Relaxed surfaces of Sc3RhO6 (R-3)

Miller indices refer to the conventional cell with roughly a = 8.9 Å, c = 10.4 Å. A slab's termination, or an adsorbate's site, needn't be the most stable one. Unless it was free, the lattice is the bulk crystal's, which may come from another functional.

A (21-34) slab (72 O, 12 Rh and 36 Sc atoms), relaxed in r2SCAN:
120
Lattice="6.1506 0 0 0.3805 19.626 0 0 0 25.5547" pbc="T T F"
O 4.181 15.536 7.501
O 5.605 17.812 7.648
O 1.061 5.278 7.769
Sc 4.446 8.685 7.808
O 5.952 10.156 7.784
O 5.834 2.052 7.97
O 2.538 8.103 7.952
O 2.65 12.321 8.038
Rh 6.081 15.937 8.016
Sc 3.638 17.551 8.036
O 3.709 19.581 8.008
O 3.244 4.029 8.101
Rh 2.895 6.012 8.074
O 4.818 6.833 8.182
Sc 0.721 11.894 8.225
Sc 2.7 14.431 8.264
Sc 5.395 0.15 8.369
Sc 1.237 3.329 8.376
O 0.576 13.965 8.399
O 1.883 16.37 8.482
Sc 4.336 2.913 9.304
Sc 6.259 6.116 9.346
O 3.957 9.679 9.514
O 5.433 12.038 9.701
O 1.145 19.152 9.674
O 2.278 2.181 9.79
O 6.053 4.073 9.76
Sc 3.418 11.724 9.82
Rh 2.695 0.199 9.93
O 2.208 6.342 9.889
Sc 2.282 8.497 9.934
Rh 5.87 10.09 9.874
O 3.568 13.928 9.983
O 5.914 16.008 9.962
O 3.534 17.793 10.063
O 4.617 0.896 10.162
O 0.269 8.174 10.191
O 1.621 10.698 10.187
Sc 5.688 13.995 10.31
Sc 1.479 17.206 10.37
O 3.858 3.792 11.207
O 5.211 6.098 11.297
Sc 6.084 0.356 11.512
Sc 4.514 16.767 11.523
Sc 3.191 5.743 11.604
O 1.013 13.409 11.626
Rh 5.764 4.197 11.748
O 3.291 7.975 11.703
O 2.457 16.062 11.844
O 6.253 17.898 11.792
O 2.027 0.437 11.897
Sc 2.245 2.598 11.869
O 5.737 10.114 11.903
O 3.312 12.009 11.937
Rh 2.929 14.072 11.919
Sc 5.398 8.016 12.037
O 0.185 2.313 12.214
O 1.55 4.591 12.246
Sc 1.251 11.375 12.233
O 4.874 14.779 12.154
O 5.015 0.289 13.341
Sc 4.329 10.853 13.321
O 4.03 17.637 13.308
O 0.706 7.448 13.401
Sc 6.332 14.211 13.518
Rh 2.651 8.156 13.635
O 2.267 10.218 13.618
Sc 2.955 0.004 13.686
O 3.172 2.165 13.658
O 3.123 6.166 13.711
O 5.993 12.114 13.652
O 5.478 4.33 13.763
Rh 5.966 18.031 13.806
O 4.567 8.819 13.929
O 2.289 14.253 13.852
Sc 5.266 2.246 14.043
Sc 1.066 5.461 14.032
Sc 2.389 16.485 13.951
O 0.369 16.13 14.258
O 1.722 18.436 14.348
Sc 4.101 5.022 15.185
Sc 6.043 8.233 15.245
O 0.583 1.706 15.393
O 3.959 11.53 15.368
O 5.311 14.054 15.364
O 2.046 4.435 15.492
Rh 2.505 2.403 15.624
O 5.816 6.22 15.593
O 2.012 8.3 15.572
Sc 3.297 13.731 15.62
Sc 2.162 10.504 15.735
Rh 5.861 12.137 15.68
O 3.372 15.886 15.666
O 2.922 0.421 15.765
O 5.678 18.155 15.795
O 4.435 3.075 15.881
O 6.297 10.19 15.854
O 1.623 12.549 16.041
Sc 5.472 16.112 16.208
Sc 1.244 19.315 16.251
O 3.697 5.858 17.073
Sc 5.955 2.452 17.185
O 5.004 8.263 17.155
Sc 4.343 18.899 17.179
Sc 2.88 7.796 17.291
Sc 4.859 10.333 17.329
O 0.762 15.395 17.373
O 1.871 2.647 17.547
Sc 1.942 4.677 17.519
Rh 5.65 6.291 17.538
O 2.93 9.907 17.517
Rh 2.685 16.216 17.481
O 2.336 18.199 17.454
O 5.516 0.55 17.585
O 3.041 14.125 17.602
Sc 1.134 13.543 17.746
O 5.779 12.072 17.771
O 4.519 16.95 17.786
O 6.125 4.415 17.907
O 1.399 6.692 18.054

A (0001) slab (72 O, 12 Rh and 36 Sc atoms), relaxed in r2SCAN:
120
Lattice="8.8318 0 0 0 15.2972 0 0 0 25.2185" pbc="T T F"
Rh 8.823 0.02 7.35
O 3.677 14.426 8.226
O 7.73 3.644 8.281
O 1.788 4.876 8.258
O 8.152 6.729 8.343
O 3.357 11.331 8.266
O 6.184 12.543 8.288
O 7.279 0.196 8.504
O 0.939 1.254 8.542
O 0.587 13.866 8.512
O 5.083 6.103 8.716
O 2.74 7.847 8.732
O 5.418 8.993 8.695
Sc 5.12 0.356 8.891
Sc 2.15 3.065 8.919
Sc 1.567 11.9 8.91
Sc 5.92 4.33 9.002
Sc 6.531 10.609 8.985
Sc 0.759 7.98 9.053
Rh 0.005 5.071 9.248
Rh 4.407 12.773 9.226
Sc 3.164 6.015 9.42
Sc 6.48 7.392 9.413
Sc 3.621 9.548 9.41
O 3.418 1.346 9.532
Sc 7.979 2.056 9.51
O 5.912 2.224 9.528
O 3.868 3.933 9.546
O 7.87 9.062 9.543
O 1.51 9.996 9.549
O 8.331 11.685 9.53
Sc 7.471 13.537 9.503
Sc 2.165 14.999 9.51
O 2.569 13.013 10.236
O 5.528 14.256 10.236
O 0.704 3.361 10.256
O 7.099 5.247 10.325
O 1.058 6.452 10.328
O 5.123 11.179 10.302
Rh 0.006 10.235 10.843
Rh 4.408 2.515 10.854
O 6.192 7.487 11.548
O 3.675 9.267 11.543
O 8.043 1.596 11.563
O 3.406 6.187 11.554
O 7.818 13.831 11.556
O 1.768 15.172 11.55
O 5.38 3.751 12.149
O 0.574 8.746 12.112
O 4.986 1.099 12.206
O 2.877 2.763 12.16
O 7.286 10.445 12.159
O 0.972 11.435 12.176
Sc 0.778 3.05 12.28
Sc 6.668 5.484 12.288
Sc 1.403 6.779 12.291
Sc 5.171 10.683 12.275
Sc 2.25 13.09 12.27
Sc 5.812 14.45 12.271
Rh 0 0 12.609
Rh 4.416 7.649 12.609
Sc 3.02 0.847 12.948
Sc 6.582 2.207 12.949
Sc 3.661 4.614 12.944
Sc 7.429 8.518 12.927
Sc 2.164 9.814 12.931
Sc 8.054 12.247 12.939
O 7.859 3.862 13.042
O 3.846 14.198 13.013
O 1.546 4.852 13.06
O 8.258 6.551 13.107
O 3.451 11.547 13.07
O 5.954 12.535 13.058
O 7.063 0.125 13.668
O 1.014 1.466 13.662
O 5.156 6.03 13.676
O 2.64 7.81 13.67
O 5.426 9.11 13.665
O 0.788 13.701 13.655
Rh 8.826 5.062 14.375
Rh 4.424 12.782 14.364
O 3.709 4.118 14.917
O 7.774 8.845 14.89
O 1.733 10.05 14.893
O 3.304 1.041 14.982
O 6.263 2.284 14.982
O 8.128 11.936 14.962
Sc 6.667 0.298 15.709
Sc 1.361 1.76 15.716
O 0.501 3.612 15.688
O 7.322 5.301 15.67
O 0.962 6.235 15.675
O 4.964 11.364 15.673
O 2.92 13.073 15.691
Sc 0.852 13.241 15.708
O 5.414 13.951 15.687
Sc 5.211 5.749 15.809
Sc 2.352 7.905 15.805
Sc 5.668 9.283 15.798
Rh 4.425 2.524 15.992
Rh 8.826 10.226 15.97
Sc 2.301 4.688 16.233
Sc 8.073 7.317 16.166
Sc 2.912 10.967 16.217
Sc 7.265 3.397 16.308
Sc 6.682 12.232 16.299
Sc 3.712 14.941 16.328
O 3.414 6.304 16.524
O 6.091 7.451 16.487
O 3.749 9.194 16.503
O 8.244 1.432 16.706
O 7.893 14.043 16.676
O 1.553 15.101 16.714
O 2.648 2.754 16.93
O 0.68 8.568 16.876
O 1.102 11.654 16.937
O 5.155 0.871 16.993
O 5.475 3.966 16.953
O 7.044 10.422 16.961
Rh 0.009 15.277 17.868

A (21-31) slab (48 O, 8 Rh and 24 Sc atoms), relaxed in r2SCAN with the first 33 atoms held:
80
Lattice="6.1506 0 0 -0.5707 13.57 0 0 0 25.9004" pbc="T T F"
Sc 0.126 2.738 10.867
Sc 3.169 4.905 11.011
Sc 1.075 7.404 11.027
Rh 2.885 1.17 11.171
Sc 4.124 8.507 11.315
Sc 2.03 11.006 11.331
Sc 5.073 13.173 11.475
O -0.01 11.343 11.619
O 2.953 12.827 11.615
O 0.96 0.99 11.895
O 2.076 8.947 11.959
O 1.542 5.679 12.108
O 5.496 7.2 12.243
Rh 5.77 5.215 12.563
O -0.107 3.229 12.883
O 3.848 4.75 13.017
O 3.314 1.482 13.167
O 4.43 9.439 13.231
O 1.866 11.172 13.511
O 4.829 12.657 13.506
Sc -0.254 10.826 13.651
Sc 1.265 1.923 13.811
Sc 2.789 12.994 13.795
Rh 2.505 9.259 13.955
Sc 4.315 3.025 14.098
Sc 2.22 5.524 14.115
Sc 5.263 7.692 14.259
O 0.18 5.861 14.403
O 3.143 7.346 14.399
O 2.266 3.466 14.742
O 0.579 9.079 14.679
O 1.732 0.198 14.892
O 5.686 1.719 15.027
O 3.849 2.045 7.601
O 2.775 12.33 7.635
O 4.74 6.822 7.777
O 2.059 8.599 7.875
O 5.066 9.985 7.869
Sc -0.028 8.236 8.158
Sc 3.085 10.332 8.228
Rh 2.819 6.747 8.433
Sc 0.966 12.71 8.4
Sc 4.229 0.451 8.554
Sc 2.441 2.968 8.624
O 0.47 3.387 8.707
O 3.369 4.793 8.846
Sc 5.507 5.059 8.753
O 0.853 6.492 9.127
O 2.276 0.751 9.262
O 1.336 11.049 9.35
O 5.259 12.725 9.31
Rh 5.553 10.696 9.741
O -0.297 8.735 10.117
O 3.647 10.229 10.206
O 3.13 6.959 10.371
O 4.807 1.357 10.451
O 2.268 3.075 10.73
O 5.216 4.568 10.704
Rh 5.395 13.312 15.356
O -0.467 11.35 15.636
O 3.491 12.834 15.756
O 2.943 9.578 15.889
O 4.553 3.926 15.979
O 2.042 5.649 16.266
O 4.875 7.204 16.315
Sc 2.872 7.525 16.491
Sc -0.086 5.232 16.578
Rh 2.619 3.655 16.666
Sc 0.893 10.158 16.742
Sc 3.947 11.012 16.842
Sc 2.367 0.02 16.873
Sc 5.442 2.102 16.988
O 0.362 0.389 17.224
O 3.348 1.811 17.189
O 0.717 3.47 17.287
O 2.055 11.641 17.505
O 1.429 8.391 17.68
O 5.305 9.772 17.71
Rh 5.792 7.707 17.978
O 5.554 5.938 18.41

A (11-23) slab (48 O, 8 Rh and 24 Sc atoms), relaxed in r2SCAN with the first 30 atoms held:
80
Lattice="6.1506 0 0 0.1902 13.9211 0 0 0 25.5702" pbc="T T F"
O 5.686 3.246 10.951
O 5.4 13.12 11.005
O 3.334 1.093 11.139
Sc 1.265 4.465 11.132
O 4.038 10.83 11.23
Sc 3.359 12.838 11.347
Sc 5.454 1.24 11.482
Rh 5.96 11.293 11.686
Sc 0.126 7.425 11.891
Sc 2.411 9.747 12.026
O 1.732 11.756 12.142
Sc 4.315 4.199 12.24
O 2.246 7.571 12.234
O 6.044 5.418 12.421
O 0.37 9.465 12.368
O 2.266 3.564 12.693
O 0.769 0.847 12.877
Rh 2.695 1.574 13.043
O 4.62 2.302 13.209
O 3.314 13.505 13.393
O 5.21 7.604 13.718
O 5.686 11.651 13.665
Sc 1.265 12.87 13.846
O 3.848 5.313 13.944
O 3.334 9.498 13.852
Sc 3.169 7.322 14.06
Sc 5.454 9.645 14.195
Rh 5.77 5.776 14.4
Sc 6.087 1.908 14.604
Sc 2.22 4.231 14.739
O 1.286 11.794 7.7
O 3.316 10.273 7.818
Rh 3.243 12.156 8.108
O 4.67 13.338 8.128
O 5.906 8.658 8.202
O 5.362 4.795 8.379
Sc 1.312 9.915 8.436
O 3.466 6.588 8.469
O 3.95 2.551 8.563
Sc 3.39 4.563 8.742
Sc 5.508 6.807 8.821
Rh 5.851 2.976 9.013
Sc 0.223 12.932 9.064
Sc 2.482 1.43 9.361
O 1.666 3.427 9.396
Sc 4.45 9.677 9.423
O 2.4 13.254 9.547
O 0.366 1.126 9.634
O 6.172 10.892 9.736
O 2.412 9.057 10.024
O 0.92 6.35 10.2
Rh 2.85 7.081 10.342
O 4.77 7.805 10.525
O 3.314 5.085 10.742
O 2.023 1.989 14.924
O 0.139 3.919 15.014
O 1.538 6.212 14.955
Sc 4.332 12.565 14.955
O 6.027 13.851 15.188
O 2.266 12.034 15.4
O 0.815 9.267 15.591
Rh 2.724 10.039 15.729
O 4.661 10.718 15.923
O 3.173 8.1 16.001
O 3.121 3.795 16.503
Sc 2.955 1.647 16.646
O 5.121 2.076 16.57
Sc 5.028 4.092 16.579
O 5.463 6.087 16.56
O 3.965 13.637 16.738
Sc 1.173 7.371 16.783
Rh 5.738 0.185 17.138
Sc 6.256 10.293 17.255
Sc 2.23 12.523 17.379
Sc 4.166 7.402 17.537
O 1.488 0.685 17.584
O 2.155 10.512 17.637
O 0.258 12.305 17.764
O 5.823 8.478 17.938
O 2.434 6.752 18.104

A (11-20) slab (36 O, 6 Rh and 18 Sc atoms), relaxed in r2SCAN with the first 26 atoms held:
60
Lattice="6.1506 0 0 -0.3805 8.5543 0 0 0 28.7287" pbc="T T F"
O 1.15 0.066 11.661
Sc 5.454 7.171 11.715
O 0.084 2.504 11.866
O 3.334 6.89 11.96
Sc 2.411 5.075 12.284
O 0.37 5.487 12.447
O 3.504 0.944 12.703
Sc 4.505 2.707 13.082
Sc 1.456 1.57 13.169
O 2.457 3.333 13.547
O 5.21 7.344 13.804
Sc 3.169 7.756 13.967
O 2.246 5.941 14.291
O 5.877 1.773 14.385
Sc 0.126 5.66 14.535
O 4.811 4.212 14.59
O 1.922 0.291 14.752
Rh 0 0 15.333
Rh 2.885 4.277 15.333
O 3.848 8.263 15.914
Sc 5.644 2.894 16.131
O 0.96 4.343 16.077
O -0.107 6.781 16.282
O 3.524 2.613 16.376
Sc 2.601 0.798 16.7
O 0.56 1.21 16.863
O -0.136 6.697 7.628
O 3.194 5.1 8.36
Sc 4.392 6.74 8.652
Sc 1.281 5.97 8.764
O 2.387 7.532 9.247
O 5.395 2.979 9.421
Sc 3.389 3.489 9.579
O 2.392 1.699 9.919
Sc 0.331 1.418 10.137
O 5.657 5.99 10.061
O 4.664 8.474 10.14
O 1.687 4.532 10.391
Rh 3.095 0.021 10.847
Rh 5.947 4.239 10.929
O 4.025 3.985 11.525
O 3.314 5.207 17.156
Sc 1.261 5.801 17.541
Sc 4.325 6.973 17.462
O 2.26 7.609 17.981
O 5.399 3 18.346
Sc 3.374 3.456 18.466
O 2.412 1.642 18.69
O 5.704 6.037 18.758
Sc 0.316 1.325 18.884
O 4.572 8.484 18.952
O 1.682 4.554 19.148
Rh 2.628 8.507 19.7
Rh 5.904 4.28 19.888
O 1.089 0.044 20.364
O 3.955 4.047 20.409
Sc 5.508 7.112 20.459
O 3.415 6.971 20.802
Sc 2.421 5.284 20.873
O 0.442 5.62 21.328
